Relaxed structures: amorphous Ta50Al33Ba17 oxide

A learned potential made each cell by melting and quenching, and DFT then relaxed it at 0 K.

A cell of the glass, with its volume free (Al11Ba6O65Ta17), relaxed in r2SCAN+rVV10:
99
Lattice="11.4063 0 0 0 11.4063 0 0 0 11.4063" pbc="T T T"
Al 7.428 2.68 0.239
O 5.586 0 0.28
O 8.891 9.872 0.279
O 0.01 11.008 0.322
Ta 9.557 0.205 0.535
O 5.959 3.475 0.692
O 3.124 4.294 0.741
Ta 11.129 6.199 0.887
O 2.653 10.661 0.906
O 10.837 8.097 0.951
O 8.185 1.393 1.094
Al 2.579 5.925 1.114
Ta 5.784 7.462 1.231
Al 4.391 3.004 1.301
O 1.518 1.846 1.359
Al 1.181 0.085 1.487
O 7.69 7.932 1.512
O 3.934 6.875 1.59
O 5.227 9.207 1.702
O 9.695 5.669 1.779
Ta 4.297 10.945 1.769
O 4.258 1.412 2.043
Ta 9.301 8.704 1.967
O 1.137 5.868 2.119
O 10.503 1.175 2.172
O 6.327 5.92 2.266
O 9.362 10.46 2.723
O 4.49 3.728 3.044
Ba 9.998 3.555 3.114
O 0.89 10.866 3.117
O 7.527 3.363 3.204
Ta 6.157 4.491 3.427
O 3.862 10.7 3.539
O 9.933 8.003 3.596
Ta 10.679 0.182 3.781
Ba 3.801 8.174 4.026
Ba 2.9 1.682 4.216
O 6.452 8.248 4.425
O 0.343 1.592 4.591
O 1.31 8.208 4.878
Al 10.947 8.33 4.957
O 9.364 1.196 5.056
O 6.311 5.265 5.159
O 7.088 10.886 5.204
O 10.629 10.091 5.385
O 10.472 3.882 5.617
Al 7.738 0.986 5.733
O 6.485 2.196 5.802
Ta 6.661 9.192 5.923
Al 10.948 2.271 6.028
O 3.341 6.759 6.17
O 3.574 3.546 6.318
O 10.899 7.171 6.269
O 4.057 0.82 6.427
O 1.153 5.386 6.491
Al 10.651 5.381 6.541
O 4.901 9.609 6.487
O 8.814 5.583 6.614
Ta 1.701 7.365 6.569
Ta 5.042 2.54 6.944
Ta 7.023 5.668 6.896
O 8.4 9.311 6.93
O 1.096 2.67 7.03
Al 2.108 4.082 7.115
Ta 9.776 10.624 7.1
O 6.568 7.44 7.162
O 10.789 0.971 7.317
O 2.39 9.102 7.28
O 8.29 0.611 7.443
Ta 3.511 10.642 7.432
O 5.903 4.214 7.616
O 1.901 0.064 8.037
Al 0.856 1.395 8.213
O 10.844 4.938 8.36
O 8.968 3.111 8.504
O 10.505 9.842 8.528
O 1.176 7.203 8.557
O 4.935 1.87 8.657
O 2.3 4.5 8.891
Al 8.452 1.506 8.991
O 7.659 5.65 9.005
O 4.183 10.656 9.175
O 6.886 10.717 9.258
Ta 9.151 4.666 9.51
Ta 0.891 5.645 9.528
Ba 8.036 8.422 9.558
Ta 5.639 0.419 9.909
O 1.008 1.933 9.851
O 7.041 1.898 10.043
Ba 5.062 4.748 9.993
Ba 1.319 9.479 10.035
O 9.532 0.803 10.164
O 10.383 6.15 10.398
O 5.87 7.183 10.85
O 3.674 2.271 11.004
O 8.63 3.901 11.118
O 1.719 6.638 11.063
Ta 1.889 2.819 11.229
O 0.573 4.37 11.187

A cell of the glass, with its volume free (Al11Ba6O65Ta17), relaxed in r2SCAN+rVV10:
99
Lattice="11.3285 0 0 0 11.3285 0 0 0 11.3285" pbc="T T T"
Al 5.922 11.134 0.131
O 9.987 2.331 0.299
O 10.081 7.738 0.344
Ta 9.05 0.671 0.629
O 7.202 0.923 0.639
O 1.494 1.624 0.688
O 10.293 10.595 0.801
O 3.593 6.078 0.943
O 1.141 8.916 1.14
O 11.156 4.947 1.153
Ta 0.796 3.259 1.313
Al 10.73 9.027 1.356
O 5.208 10.333 1.534
O 7.518 7.075 1.822
O 2.373 3.953 1.951
O 5.515 4.315 2.029
Ba 8.038 4.143 2.092
O 7.749 9.984 2.262
O 9.185 1.165 2.531
Ta 3.983 5.035 2.536
Ba 2.617 11.033 2.45
O 0.112 2.57 2.936
O 10.134 8.578 2.908
Ta 8.272 8.152 3.068
Ta 6.125 10.474 3.203
O 4.334 6.734 3.44
O 5.689 0.923 3.57
O 4.622 9.553 3.922
O 0.403 11.076 3.855
Ta 10.281 0.794 4.033
O 9.932 4.657 4.027
O 8.595 6.813 4.275
Al 11.171 3.558 4.423
O 3.83 4.257 4.384
O 2.191 8.772 4.419
O 7.096 9.046 4.439
Ba 0.194 6.977 4.566
O 3.181 0.885 4.748
Ta 3.8 7.981 4.767
O 1.207 4.446 4.931
O 7.433 4.184 4.997
O 8.988 11.13 4.991
Al 8.726 5.32 5.133
O 10.506 2.185 5.304
Ta 4.863 1.073 5.476
O 2.726 6.547 5.743
O 6.302 11.102 5.717
O 5.579 2.683 5.975
Ta 2.826 4.709 5.97
O 6.303 6.346 6.032
Ta 7.865 9.981 6.088
Al 6.101 4.466 6.155
O 8.942 8.468 6.267
Ba 1.899 10.507 6.43
O 4.534 8.433 6.472
O 9.556 5.782 6.596
Ba 8.277 2.156 6.88
O 0.188 7.836 7.01
O 4.506 4.763 7.053
O 11.031 11.218 7.205
O 4.093 0.574 7.256
Ta 6.029 7.518 7.421
O 1.947 3.928 7.48
Ta 9.882 7.396 7.639
O 8.596 10.951 7.638
O 7.12 4.311 7.675
O 6.785 9.311 7.703
O 7.742 6.851 8.418
O 6.473 0.765 8.638
O 5.042 6.726 8.747
Ta 10.368 10.677 8.791
Ta 4.713 1.364 8.949
Al 4.947 4.882 8.895
O 9.567 8.92 8.873
O 5.019 3.128 9.012
O 9.284 3.367 9.016
Al 7.397 10.616 9.007
Ta 8.103 5.044 9.139
O 10.141 6.082 9.139
Al 2.14 3.624 9.175
O 0.653 9.587 9.271
O 2.649 1.915 9.354
O 0.026 1.003 9.683
O 3.252 4.935 9.715
O 8.894 0.116 9.999
Al 10.555 2.633 9.954
O 6.445 5.06 10.044
O 0.684 3.64 10.298
Al 1.673 0.935 10.423
O 3.318 8.009 10.379
O 6.613 9.923 10.412
O 1.11 6.772 10.641
O 4.644 0.685 10.688
Al 2.819 6.298 10.739
Ta 1.738 8.966 10.67
O 2.372 10.71 10.857
Ta 10.574 6.099 11.028
O 8.858 5.201 11.062
Ba 5.97 7.551 11.245

A cell of the glass, with its volume free (Al11Ba6O65Ta17), relaxed in r2SCAN+rVV10:
99
Lattice="11.1091 0 0 0 11.1091 0 0 0 11.1091" pbc="T T T"
O 5.735 10.471 0
O 0.963 11.072 0.003
Al 4.895 0.873 0.211
Ba 1.427 7.229 0.26
O 3.263 9.541 0.268
O 8.573 6.107 0.408
O 5.887 7.938 0.441
Al 8.853 7.854 0.401
Ta 10.26 0.79 0.452
O 8.449 1.404 0.531
O 5.909 2.26 0.572
O 10.879 2.521 0.706
O 10.392 8.582 0.749
O 1.242 4.606 0.963
Ta 6.792 9.63 1.459
O 3.896 0.668 1.631
O 7.733 3.895 1.823
Ba 6.056 5.764 1.944
Ta 7.391 2.142 1.973
O 7.957 8.172 2.027
O 3.964 3.612 2.11
O 10.294 11.042 2.139
O 3.254 6.179 2.228
O 1.38 9.151 2.239
Al 2.379 4.48 2.318
Al 10.709 9.12 2.411
O 5.083 9.418 2.409
Ta 3.037 9.959 2.397
O 7.434 11.067 2.473
Ta 3.524 2.022 3.037
O 1.841 2.77 3.019
Ba 10.049 4.562 2.961
O 10.352 7.366 3.118
O 8.947 2.05 3.18
O 5.924 2.053 3.366
O 2.438 0.237 3.474
O 1.657 5.256 3.782
O 7.917 6.039 3.892
O 3.299 8.651 3.902
O 9.713 9.601 3.916
Ta 8.72 7.697 4.031
Ta 9.169 0.349 4.059
Ta 3.27 6.624 4.112
O 5.196 7.083 4.227
O 7.148 8.945 4.323
Ta 5.3 9.032 4.494
O 4.904 10.922 4.5
O 4.214 4.944 4.824
O 3.867 2.162 4.968
O 7.623 0.714 5.223
Ta 5.831 1.343 5.23
O 10.279 0.948 5.336
Al 1.253 5.216 5.52
O 10.65 5.167 5.669
O 2.293 6.65 5.714
Ba 1.624 0.967 5.909
O 8.996 7.521 5.905
O 1.488 9.463 6.053
O 5.881 3.014 6.234
O 2.086 3.837 6.245
Ta 3.985 3.812 6.304
O 5.261 8.82 6.351
Ba 6.543 6.364 6.593
Al 10.004 6.359 6.765
O 5.476 0.381 6.949
O 0.259 7.154 7.517
O 4.357 5.148 7.636
Ta 0.835 8.935 7.62
Al 5.728 9.796 7.726
O 3.612 2.323 7.805
O 8.815 5.612 7.845
O 10.157 9.57 7.822
Ba 8.472 1.847 7.937
O 7.457 10.252 8.123
O 1.365 11.031 8.275
Al 4.735 1.054 8.42
O 5.907 8.322 8.797
O 4.327 10.334 8.842
O 6.139 1.812 9.132
Ta 8.819 9.574 9.178
Al 3.722 5.361 9.272
O 1.964 8.842 9.252
Al 2.954 2.888 9.396
O 2.136 4.593 9.403
O 8.925 7.678 9.584
O 1.314 2.323 9.684
O 9.75 3.557 9.671
O 9.688 0.092 9.799
O 7.213 4.44 9.815
Ta 8.929 5.381 9.757
Ta 2.249 10.708 9.847
O 4.406 3.886 10.036
O 3.865 6.91 10.04
O 3.634 1.216 10.081
O 10.852 5.658 10.111
Al 6.038 3.218 10.155
Ta 4.769 8.583 10.254
Ta 0.462 3.851 10.461
O 8.071 9.513 11.046

A cell of the glass, with its volume free (Al11Ba5O64Ta17), relaxed in r2SCAN+rVV10:
97
Lattice="10.876 0 0 0 10.876 0 0 0 10.876" pbc="T T T"
O 9.186 0.356 0.025
Al 1.086 2.347 0.022
O 6.679 8.72 0.145
Ta 3.416 8.22 0.229
O 3.421 4.294 0.326
Al 5.563 1.808 0.555
O 3.849 1.264 0.748
Ta 0.297 7.438 0.716
O 8.349 4.321 0.823
Ta 10.238 4.461 0.945
O 4.331 6.691 1.025
O 1.144 5.682 1.394
O 1.969 8.379 1.403
O 1.318 3.101 1.576
Al 2.378 4.495 1.632
O 4.508 9.413 1.64
O 5.789 4.819 1.797
O 7.5 10.458 1.754
Al 9.02 0.651 1.899
O 9.643 2.356 1.927
O 6.541 2.11 2.015
Al 7.173 3.765 1.986
Al 6.24 9.043 1.994
Al 3.72 0.049 2.069
O 10.289 7.546 2.304
O 10.234 10.413 2.585
O 6.351 7.387 2.677
O 10.223 4.637 2.907
O 3.283 4.855 3.078
Ta 4.861 6.211 3.08
O 2.273 10.761 3.087
O 4.701 0.806 3.287
O 7.902 3.912 3.576
Ta 6.573 0.747 3.749
O 8.452 1.197 3.686
O 6.4 9.693 3.747
Ta 9.786 3.002 3.787
O 3.704 7.421 3.805
Ta 0.616 10.617 3.906
O 0.256 1.611 4.133
Ba 1.252 6.417 4.112
Ba 8.544 7.96 4.108
Ba 2.895 2.556 4.444
O 5.699 5.31 4.578
O 0.387 8.846 4.748
O 6.119 2.456 4.888
O 0.397 3.997 5.047
Ta 7.091 4.28 5.365
Ba 4.25 9.282 5.507
O 6.55 0.223 5.722
O 8.994 3.163 5.655
O 8.102 5.832 5.81
O 0.829 10.822 5.952
O 4.098 0.9 6.134
O 9.02 9.662 6.353
O 4.141 3.467 6.557
O 10.237 7.318 6.598
Ta 5.525 1.86 6.747
O 4.009 6.995 6.703
Ta 10.615 3.528 6.768
Ta 0.15 9.03 6.766
O 1.559 2.63 7.047
O 6.647 3.651 7.085
Al 9.001 6.293 7.261
Ta 7.486 10.228 7.284
Al 0.803 0.917 7.442
O 1.744 8.21 7.387
O 6.136 8.911 7.44
O 10.175 1.895 7.638
O 1.934 5.178 7.615
O 9.761 4.805 7.817
O 6.952 1.091 7.906
O 2.325 0.295 8.096
Ta 3.066 3.645 8.058
Ta 3.006 6.794 8.156
O 7.985 7.153 8.331
O 10.801 10.315 8.293
O 4.419 1.958 8.58
O 4.068 5.091 8.919
O 7.878 9.69 9.098
Ta 6.539 7.906 9.239
Ba 8.148 2.935 9.309
O 4.51 7.731 9.27
Ta 3.191 0.798 9.603
O 2.291 2.647 9.62
O 6.388 6.161 9.999
O 2.117 7.268 10.01
Al 10.618 10.494 10.083
O 3.494 9.91 10.168
O 6.294 0.651 10.438
O 10.59 3.272 10.366
O 1.163 0.621 10.566
O 5.882 3.333 10.585
O 10.551 8.861 10.583
Al 7.537 10.385 10.748
Ta 5.08 5.018 10.811
O 10.102 6.037 10.755

A cell of the glass, with its volume free (Al11Ba6O65Ta17), relaxed in r2SCAN+rVV10:
99
Lattice="11.1033 0 0 0 11.1033 0 0 0 11.1033" pbc="T T T"
O 8.342 2.139 0.066
Ba 2.783 7.741 0.215
O 10.959 4.39 0.348
Ta 10.61 6.347 0.382
Al 6.182 10.735 0.365
O 10.259 11.035 0.545
O 10.051 8.448 0.727
O 1.689 1.434 1.134
O 1.396 9.963 1.346
Ta 8.646 0.826 1.386
O 4.597 2.92 1.357
O 6.384 5.195 1.442
O 3.445 5.286 1.582
O 0.807 6.729 1.622
O 6.283 9.522 1.718
O 6.776 0.91 1.858
Al 10.375 3.836 1.924
O 4.067 0.44 2.312
O 9.742 2.168 2.264
O 9.419 5.242 2.308
Ta 10.689 9.553 2.307
Al 5.283 1.666 2.388
Ta 4.898 4.504 2.378
Al 7.758 5.66 2.408
O 7.731 7.401 2.467
O 8.788 10.232 2.55
O 3.7 8.03 2.611
Ta 2.258 0.29 2.768
O 0.157 0.15 3.111
O 0.44 3.648 3.181
Ta 7.089 8.972 3.307
Al 0.07 1.939 3.578
O 11.021 8.384 3.608
O 5.562 2.858 3.664
Ba 1.872 5.803 3.712
O 1.904 1.681 3.966
O 7.171 5.207 4.025
O 4.45 5.279 4.107
O 2.621 10.107 4.119
Ta 3.988 8.8 4.224
O 5.785 7.635 4.311
O 5.647 10.059 4.326
O 8.417 8.915 4.659
Ba 9.64 6.492 4.812
O 10.245 1.791 5.03
Ta 5.965 5.941 5.296
O 2.872 7.593 5.27
Al 6.02 2.787 5.393
O 7.608 0.158 5.833
O 7.734 2.809 5.772
O 5.164 1.319 5.871
Al 8.575 9.777 6.138
O 0.47 5.475 6.189
O 7.497 6.598 6.249
O 5.571 4.266 6.305
O 4.358 9.244 6.312
Ta 9.007 1.614 6.414
Ta 5.725 10.699 6.386
Ba 1.804 2.205 6.675
O 9.872 10.822 6.788
O 9.651 8.424 6.899
O 4.797 6.555 7.011
O 7.112 9.177 7.121
Ta 3.208 7.75 7.197
O 1.472 10.774 7.202
O 1.111 8.021 7.412
O 10.332 2.363 7.545
Ta 0.128 9.698 7.648
Ta 8.092 7.647 7.855
Ta 0.573 5.958 7.953
O 2.54 6.087 7.984
O 5.063 11.001 8.092
O 7.915 1.295 8.221
O 9.613 6.176 8.189
O 3.516 3.569 8.271
Ta 4.783 4.874 8.315
O 0.618 4.264 8.759
O 7.088 6.271 8.805
O 3.431 8.74 8.763
Al 10.484 3.058 9.135
O 6.164 3.713 9.053
O 8.842 3.672 9.32
Al 4.075 10.295 9.337
Al 8.499 5.351 9.374
O 8.519 8.557 9.46
O 10.959 9.978 9.525
Ta 7.188 2.227 9.615
O 0.336 1.813 9.947
O 4.429 5.742 9.895
O 2.594 11.079 9.946
O 0.502 6.746 9.967
O 5.924 1.14 10.458
Al 9.41 9.617 10.577
O 5.008 9.702 10.662
Ba 2.562 3.659 10.809
Ta 1.012 0.335 10.869
O 8.732 6.069 10.951
Ba 6.384 7.449 11.072
O 7.954 10.572 11.062

A cell of the glass, with its volume free (Al12Ba6O64Ta16), relaxed in r2SCAN+rVV10:
98
Lattice="11.091 0 0 0 11.091 0 0 0 11.091" pbc="T T T"
O 4.066 4.518 0.001
O 5.026 0.857 0.114
O 8.249 3.933 0.073
O 1.955 8.82 0.191
O 10.429 9.781 0.217
Ta 9.702 2.852 0.391
O 11.038 4.33 0.45
Ta 4.83 6.229 0.467
O 5.879 7.915 0.487
O 1.636 6.129 0.684
O 8.583 1.247 0.83
O 2.2 2.966 0.804
Al 1.658 1.256 0.922
O 0.013 1.402 1.433
Al 3.857 3.511 1.4
Al 1.438 4.521 1.578
Al 1.866 7.76 1.615
Al 10.062 9.022 1.744
O 3.619 7.147 1.786
Ta 6.585 9.103 1.752
O 8.374 8.677 1.874
O 6.642 11.077 1.932
O 5.139 2.569 2.039
O 0 7.594 2.038
O 4.519 9.756 2.023
O 2.834 0.777 2.101
O 5.492 5.445 2.112
Ta 4.699 0.68 2.171
O 9.542 3.014 2.459
O 3.006 4.458 2.63
Ta 9.831 1.194 2.964
O 0.56 4.97 3.004
O 10.26 10.238 3.046
O 2.136 8.765 3.104
O 8.791 6.077 3.214
Ba 7.278 3.946 3.344
Al 4.22 5.532 3.369
O 6.029 8.304 3.39
Ta 3.93 8.583 3.607
Ta 10.486 6.324 3.663
O 4.934 0.772 4.036
O 8.112 1.219 4.008
O 10.817 1.336 4.443
O 3.754 6.864 4.404
O 5.012 4.514 4.604
O 10.58 7.931 4.741
Al 10.485 9.667 4.725
Ba 1.323 3.16 5.113
O 4.135 9.556 5.19
O 10.66 5.276 5.348
O 2.394 0.374 5.538
O 8.955 10.134 5.571
Ta 4.33 0.415 5.829
Ta 7.871 0.783 5.836
O 7.907 5.192 5.774
Ba 7.266 7.923 5.795
O 4.286 2.314 6.113
O 0.303 10.027 6.229
O 6.273 11.003 6.235
Ta 4.655 4.249 6.431
O 7.331 2.461 6.489
O 2.901 4.624 6.764
Ta 9.364 4.792 6.797
O 10.291 3.142 6.97
O 5.31 6.055 6.979
Ba 1.46 7.005 7.01
O 9.187 0.786 7.325
Al 9.865 10.205 7.311
Ta 1.73 10.99 7.303
O 3.645 0.157 7.709
O 1.201 1.691 7.662
O 10.096 6.28 7.682
O 9.087 8.871 7.992
Al 10.513 1.775 8.126
O 5.417 3.636 8.126
O 5.721 8.533 8.134
Al 7.017 2.909 8.187
O 1.96 9.389 8.436
O 8.223 4.174 8.469
O 7.679 6.71 8.628
Ta 5.738 6.814 8.649
O 11.028 10.876 8.583
Al 9.354 7.414 8.842
O 1.177 5.14 9.084
Ba 2.939 3.048 9.184
O 7.085 1.625 9.369
O 0.1 7.786 9.563
O 10.282 2.306 9.783
O 4.142 6.921 9.772
Al 7.979 5.223 9.924
Ba 4.248 9.709 9.928
Ta 0.78 9.749 10.135
O 9.431 6.202 10.296
O 6.328 5.679 10.366
Ta 0.304 5.994 10.395
O 1.755 0.318 10.526
O 7.033 10.021 10.672
Ta 6.958 0.694 11.002
